Relaxed structures: TiAl(101) on C-ended Ti3AlC(111) (antiperovskite structure)

The metal film is strained to fit the substrate, and the learned potential PET-MAD placed it. DFT then relaxed the substrate's upper half and the film's two nearest planes, with the rest of the film rigid.

The interface (64 Al, 20 C and 104 Ti atoms), relaxed in r2SCAN+rVV10:
188
Lattice="5.8837 0 0 2.9418 25.477 0 0 0 27.7687" pbc="T T F"
Al 2.941 1.698 5.5
Al 5.883 6.793 5.5
Al 2.941 11.889 5.5
Al 5.883 16.984 5.5
Al 2.941 22.079 5.5
Ti 5.882 1.68 5.652
Ti 1.485 4.254 5.651
Ti 4.396 4.254 5.651
Ti 2.941 6.775 5.652
Ti 1.454 9.35 5.651
Ti 4.427 9.35 5.651
Ti 5.882 11.871 5.652
Ti 4.396 14.445 5.651
Ti 7.369 14.445 5.651
Ti 2.941 16.966 5.652
Ti 4.427 19.54 5.651
Ti 7.338 19.54 5.651
Ti 5.882 22.061 5.652
Ti 4.396 24.636 5.651
Ti 7.369 24.636 5.651
C 5.883 3.397 6.771
C 2.941 8.492 6.771
C 5.883 13.588 6.771
C 2.941 18.683 6.771
C 5.883 23.779 6.771
Al 0 -0.001 7.977
Ti 1.469 2.549 7.992
Ti 4.416 2.549 7.993
Al 2.942 5.095 7.977
Ti 5.884 5.093 7.992
Ti 1.474 7.644 7.993
Ti 4.411 7.644 7.992
Ti 2.942 10.188 7.992
Al 5.884 10.19 7.977
Ti 4.416 12.74 7.993
Ti 7.353 12.74 7.992
Al 2.942 15.285 7.977
Ti 5.884 15.284 7.992
Ti 4.411 17.835 7.992
Ti 7.357 17.835 7.993
Ti 2.942 20.379 7.992
Al 5.884 20.381 7.977
Ti 4.416 22.93 7.993
Ti 7.353 22.931 7.992
Ti 5.884 25.474 7.992
C 2.942 1.698 9.193
C 5.884 6.794 9.193
C 2.942 11.889 9.193
C 5.884 16.985 9.193
C 2.942 22.08 9.193
Ti 4.287 6.028 10.315
Ti 1.48 0.823 10.398
Ti 4.449 0.848 10.45
Ti 2.915 3.432 10.386
Al 5.883 3.401 10.377
Al 2.884 8.531 10.388
Ti 5.828 8.534 10.373
Ti 1.463 11.054 10.411
Ti 4.413 11.073 10.361
Ti 2.951 13.584 10.375
Al 5.875 13.589 10.385
Ti 4.423 16.116 10.401
Ti 7.37 16.111 10.367
Al 2.964 18.639 10.391
Ti 5.915 18.636 10.38
Ti 4.455 21.178 10.361
Ti 7.385 21.155 10.361
Al 5.932 23.766 10.422
Ti 1.343 5.945 10.468
Ti 2.974 23.752 10.495
C 2.857 5.192 11.606
C 5.827 10.241 11.589
C 2.941 15.246 11.584
C 5.932 20.267 11.589
C 0.091 0.016 11.733
Ti 4.508 4.433 12.576
Al 3.002 1.75 12.667
Al 5.766 6.954 12.748
Ti 4.27 9.46 12.738
Ti 5.994 21.982 12.685
Al 2.876 11.937 12.78
Ti 5.783 11.927 12.823
Ti 7.313 14.406 12.751
Ti 2.916 16.89 12.817
Al 5.906 16.913 12.783
Ti 4.461 19.387 12.757
Al 3.042 21.943 12.763
Ti 6.019 1.83 12.909
Ti 1.517 4.314 12.927
Ti 2.862 6.909 12.851
Ti 1.327 9.421 12.86
Ti 4.365 14.421 12.857
Ti 7.407 19.447 12.851
Ti 4.582 24.64 12.969
Ti 7.496 24.669 13.021
C 5.612 3.7 14.041
C 2.808 8.653 14.044
C 2.998 18.514 14.031
C 6.044 23.41 14.045
C 5.845 13.592 14.05
Al 3.855 3.429 15.135
Ti 5.65 5.603 15.143
Ti 2.165 1.251 15.211
Ti 4.387 8.024 15.214
Ti 2.951 10.422 15.199
Al 5.812 10.412 15.181
Ti 1.542 12.854 15.207
Al 3 15.24 15.18
Ti 6.027 15.298 15.224
Ti 4.578 17.697 15.185
Al 7.498 17.65 15.243
Al 6.085 20.013 15.189
Al 4.74 22.321 15.202
Ti 7.615 22.403 15.17
Al 2.63 5.694 15.278
Al 1.319 8.017 15.266
Al 4.417 12.823 15.254
Ti 3.199 20.111 15.286
Al 5.106 1.213 15.399
Al 3.398 24.534 15.413
Ti 0.993 3.416 15.553
Ti 6.329 24.606 15.61
Al 1.363 11.204 17.541
Al 4.512 15.893 17.542
Ti 3.647 1.933 17.585
Al 5.304 4.223 17.638
Ti 1.067 6.527 17.566
Al 4.026 6.538 17.567
Al 2.71 8.857 17.582
Ti 5.666 8.871 17.581
Ti 4.322 11.215 17.553
Ti 2.959 13.557 17.562
Al 5.887 13.556 17.578
Ti 7.479 15.9 17.569
Al 3.147 18.228 17.578
Ti 6.097 18.215 17.558
Ti 4.745 20.523 17.603
Al 7.657 20.525 17.582
Ti 3.387 22.792 17.57
Al 6.313 22.807 17.647
Al 0.713 1.898 17.689
Ti 2.409 4.235 17.682
Al 4.933 25.126 17.721
Ti 7.922 25.103 17.747
Ti 0.618 0.304 19.922
Al 3.559 0.304 19.922
Al 2.222 2.62 19.922
Ti 5.164 2.62 19.922
Al 0.885 4.936 19.922
Ti 3.827 4.936 19.922
Ti 2.49 7.252 19.922
Al 5.431 7.252 19.922
Ti 1.152 9.568 19.922
Al 4.094 9.568 19.922
Al 2.757 11.884 19.922
Ti 5.699 11.884 19.922
Ti 4.362 14.2 19.922
Al 7.303 14.2 19.922
Ti 3.024 16.516 19.922
Al 5.966 16.516 19.922
Al 4.629 18.832 19.922
Ti 7.571 18.832 19.922
Al 3.292 21.149 19.922
Ti 6.234 21.149 19.922
Ti 4.897 23.465 19.922
Al 7.838 23.465 19.922
Ti 2.089 1.053 22.23
Al 5.031 1.053 22.23
Ti 0.752 3.369 22.23
Al 3.693 3.369 22.23
Al 2.356 5.685 22.23
Ti 5.298 5.686 22.23
Al 1.019 8.001 22.23
Ti 3.961 8.002 22.23
Ti 2.624 10.318 22.23
Al 5.566 10.318 22.23
Al 4.228 12.634 22.23
Ti 7.17 12.634 22.23
Al 2.891 14.95 22.23
Ti 5.833 14.95 22.23
Ti 4.496 17.266 22.23
Al 7.438 17.266 22.23
Ti 3.159 19.582 22.23
Al 6.1 19.582 22.23
Al 4.763 21.898 22.23
Ti 7.705 21.898 22.23
Al 3.426 24.214 22.23
Ti 6.368 24.214 22.23

The strained film alone (44 Al and 44 Ti atoms), relaxed in r2SCAN+rVV10:
88
Lattice="5.8837 0 0 2.9418 25.477 0 0 0 27.7687" pbc="T T F"
Al 5.179 1.27 15.194
Al 3.855 3.593 15.187
Al 2.522 5.908 15.197
Al 1.182 8.223 15.208
Al 5.731 10.543 15.202
Al 4.396 12.859 15.208
Al 3.061 15.173 15.202
Al 7.609 17.489 15.208
Al 6.268 19.806 15.21
Al 4.915 22.121 15.204
Al 3.566 24.446 15.184
Ti 0.872 3.604 15.336
Ti 5.445 5.913 15.337
Ti 4.101 8.235 15.347
Ti 2.756 10.554 15.342
Ti 7.303 12.869 15.344
Ti 5.969 15.184 15.341
Ti 4.635 17.498 15.345
Ti 3.294 19.818 15.344
Ti 7.828 22.146 15.341
Ti 6.478 24.455 15.34
Ti 2.203 1.302 15.354
Al 0.735 1.946 17.595
Ti 3.686 1.934 17.622
Ti 2.345 4.247 17.621
Al 5.28 4.256 17.597
Ti 1.007 6.566 17.622
Al 3.944 6.572 17.597
Al 2.608 8.888 17.591
Ti 5.549 8.883 17.627
Ti 4.214 11.198 17.623
Al 7.155 11.203 17.593
Ti 2.878 13.512 17.623
Al 5.819 13.521 17.592
Al 4.481 15.838 17.591
Ti 7.427 15.828 17.621
Ti 6.094 18.144 17.619
Al 3.145 18.154 17.593
Ti 4.755 20.462 17.621
Al 7.689 20.473 17.593
Ti 3.415 22.784 17.614
Al 6.344 22.79 17.594
Al 5.012 25.108 17.59
Ti 7.959 25.096 17.621
Ti 0.618 0.304 19.922
Al 3.559 0.304 19.922
Al 2.222 2.62 19.922
Ti 5.164 2.62 19.922
Al 0.885 4.936 19.922
Ti 3.827 4.936 19.922
Ti 2.49 7.252 19.922
Al 5.431 7.252 19.922
Ti 1.152 9.568 19.922
Al 4.094 9.568 19.922
Al 2.757 11.884 19.922
Ti 5.699 11.884 19.922
Ti 4.362 14.2 19.922
Al 7.303 14.2 19.922
Ti 3.024 16.516 19.922
Al 5.966 16.516 19.922
Al 4.629 18.832 19.922
Ti 7.571 18.832 19.922
Al 3.292 21.149 19.922
Ti 6.234 21.149 19.922
Ti 4.897 23.465 19.922
Al 7.838 23.465 19.922
Ti 2.089 1.053 22.23
Al 5.031 1.053 22.23
Ti 0.752 3.369 22.23
Al 3.693 3.369 22.23
Al 2.356 5.685 22.23
Ti 5.298 5.686 22.23
Al 1.019 8.001 22.23
Ti 3.961 8.002 22.23
Ti 2.624 10.318 22.23
Al 5.566 10.318 22.23
Al 4.228 12.634 22.23
Ti 7.17 12.634 22.23
Al 2.891 14.95 22.23
Ti 5.833 14.95 22.23
Ti 4.496 17.266 22.23
Al 7.438 17.266 22.23
Ti 3.159 19.582 22.23
Al 6.1 19.582 22.23
Al 4.763 21.898 22.23
Ti 7.705 21.898 22.23
Al 3.426 24.214 22.23
Ti 6.368 24.214 22.23

The substrate's slab alone (20 Al, 20 C and 60 Ti atoms), relaxed in r2SCAN+rVV10:
100
Lattice="5.8837 0 0 2.9418 25.477 0 0 0 27.7687" pbc="T T F"
Al 2.941 1.698 5.5
Al 5.883 6.793 5.5
Al 2.941 11.889 5.5
Al 5.883 16.984 5.5
Al 2.941 22.079 5.5
Ti 5.882 1.68 5.652
Ti 1.485 4.254 5.651
Ti 4.396 4.254 5.651
Ti 2.941 6.775 5.652
Ti 1.454 9.35 5.651
Ti 4.427 9.35 5.651
Ti 5.882 11.871 5.652
Ti 4.396 14.445 5.651
Ti 7.369 14.445 5.651
Ti 2.941 16.966 5.652
Ti 4.427 19.54 5.651
Ti 7.338 19.54 5.651
Ti 5.882 22.061 5.652
Ti 4.396 24.636 5.651
Ti 7.369 24.636 5.651
C 5.883 3.397 6.771
C 2.941 8.492 6.771
C 5.883 13.588 6.771
C 2.941 18.683 6.771
C 5.883 23.779 6.771
Al 0 -0.001 7.977
Ti 1.469 2.549 7.992
Ti 4.416 2.549 7.993
Al 2.942 5.095 7.977
Ti 5.884 5.093 7.992
Ti 1.474 7.644 7.993
Ti 4.411 7.644 7.992
Ti 2.942 10.188 7.992
Al 5.884 10.19 7.977
Ti 4.416 12.74 7.993
Ti 7.353 12.74 7.992
Al 2.942 15.285 7.977
Ti 5.884 15.284 7.992
Ti 4.411 17.835 7.992
Ti 7.357 17.835 7.993
Ti 2.942 20.379 7.992
Al 5.884 20.381 7.977
Ti 4.416 22.93 7.993
Ti 7.353 22.931 7.992
Ti 5.884 25.474 7.992
C 2.942 1.698 9.193
C 5.884 6.794 9.193
C 2.942 11.889 9.193
C 5.884 16.985 9.193
C 2.942 22.08 9.193
Ti 1.459 0.842 10.381
Ti 4.425 0.842 10.381
Ti 2.942 3.41 10.382
Al 5.883 3.396 10.404
Ti 1.483 5.937 10.381
Ti 4.401 5.937 10.381
Al 2.942 8.492 10.404
Ti 5.883 8.505 10.382
Ti 1.459 11.032 10.381
Ti 4.425 11.032 10.381
Ti 2.942 13.601 10.382
Al 5.883 13.587 10.404
Ti 4.401 16.128 10.381
Ti 7.366 16.128 10.381
Al 2.942 18.683 10.404
Ti 5.883 18.696 10.382
Ti 4.425 21.223 10.381
Ti 7.343 21.223 10.381
Ti 2.942 23.792 10.382
Al 5.883 23.778 10.404
C 0 0 11.637
C 2.942 5.095 11.637
C 5.883 10.19 11.637
C 2.942 15.286 11.637
C 5.883 20.381 11.637
Al 2.942 1.698 12.723
Al 5.883 6.793 12.723
Al 2.942 11.889 12.723
Al 5.883 16.984 12.723
Al 2.942 22.08 12.723
Ti 5.883 1.705 12.862
Ti 1.464 4.242 12.862
Ti 4.418 4.242 12.862
Ti 2.941 6.8 12.862
Ti 1.476 9.337 12.862
Ti 4.406 9.337 12.862
Ti 5.883 11.896 12.862
Ti 4.418 14.433 12.862
Ti 7.348 14.432 12.862
Ti 2.941 16.991 12.862
Ti 4.406 19.528 12.862
Ti 7.36 19.528 12.862
Ti 5.883 22.086 12.862
Ti 4.418 24.623 12.862
Ti 7.348 24.623 12.862
C 5.883 3.396 13.808
C 2.941 8.492 13.808
C 5.883 13.587 13.808
C 2.941 18.682 13.808
C 5.883 23.778 13.808

The strained film alone (44 Al and 44 Ti atoms), relaxed in r2SCAN+rVV10:
88
Lattice="5.8837 0 0 2.9418 25.477 0 0 0 27.7687" pbc="T T F"
Al 4.691 0.965 15.989
Al 3.354 3.281 15.989
Al 2.017 5.597 15.989
Al 6.563 7.914 15.989
Al 5.226 10.23 15.989
Al 3.889 12.546 15.989
Al 2.552 14.862 15.989
Al 7.098 17.178 15.989
Al 5.761 19.494 15.989
Al 4.424 21.81 15.989
Al 3.087 24.126 15.989
Ti 1.713 0.975 16.108
Ti 6.259 3.291 16.108
Ti 4.922 5.607 16.108
Ti 3.585 7.924 16.108
Ti 2.248 10.24 16.108
Ti 6.794 12.556 16.108
Ti 5.457 14.872 16.108
Ti 4.12 17.188 16.108
Ti 2.783 19.504 16.108
Ti 7.329 21.82 16.108
Ti 5.992 24.136 16.108
Al 0.24 1.644 18.373
Ti 3.188 1.634 18.403
Ti 1.851 3.951 18.403
Al 4.787 3.96 18.373
Al 3.45 6.276 18.373
Ti 6.397 6.267 18.403
Al 2.112 8.592 18.373
Ti 5.06 8.583 18.403
Ti 3.723 10.899 18.403
Al 6.659 10.908 18.373
Ti 2.386 13.215 18.403
Al 5.322 13.224 18.373
Al 3.984 15.54 18.373
Ti 6.932 15.531 18.403
Ti 5.595 17.847 18.403
Al 2.647 17.856 18.373
Ti 4.258 20.163 18.403
Al 7.194 20.172 18.373
Ti 2.921 22.479 18.403
Al 5.857 22.488 18.373
Al 4.519 24.805 18.373
Ti 7.467 24.795 18.403
Ti 0.117 0.026 20.721
Al 3.059 0.026 20.721
Al 1.721 2.342 20.721
Ti 4.663 2.342 20.721
Ti 3.326 4.658 20.721
Al 6.268 4.658 20.721
Ti 1.989 6.974 20.721
Al 4.931 6.974 20.721
Al 3.594 9.29 20.721
Ti 6.535 9.29 20.721
Al 2.256 11.606 20.721
Ti 5.198 11.606 20.721
Ti 3.861 13.923 20.721
Al 6.803 13.922 20.721
Ti 2.524 16.239 20.721
Al 5.466 16.239 20.721
Al 4.128 18.555 20.721
Ti 7.07 18.555 20.721
Al 2.791 20.871 20.721
Ti 5.733 20.871 20.721
Ti 4.396 23.187 20.721
Al 7.338 23.187 20.721
Ti 1.588 0.775 23.029
Al 4.53 0.775 23.029
Al 3.193 3.091 23.029
Ti 6.135 3.091 23.029
Al 1.856 5.408 23.029
Ti 4.797 5.408 23.029
Ti 3.46 7.724 23.029
Al 6.402 7.724 23.029
Ti 2.123 10.04 23.029
Al 5.065 10.04 23.029
Al 3.728 12.356 23.029
Ti 6.669 12.356 23.029
Al 2.39 14.672 23.029
Ti 5.332 14.672 23.029
Ti 3.995 16.988 23.029
Al 6.937 16.988 23.029
Ti 2.658 19.304 23.029
Al 5.6 19.304 23.029
Al 4.263 21.62 23.029
Ti 7.204 21.62 23.029
Al 2.925 23.936 23.029
Ti 5.867 23.936 23.029
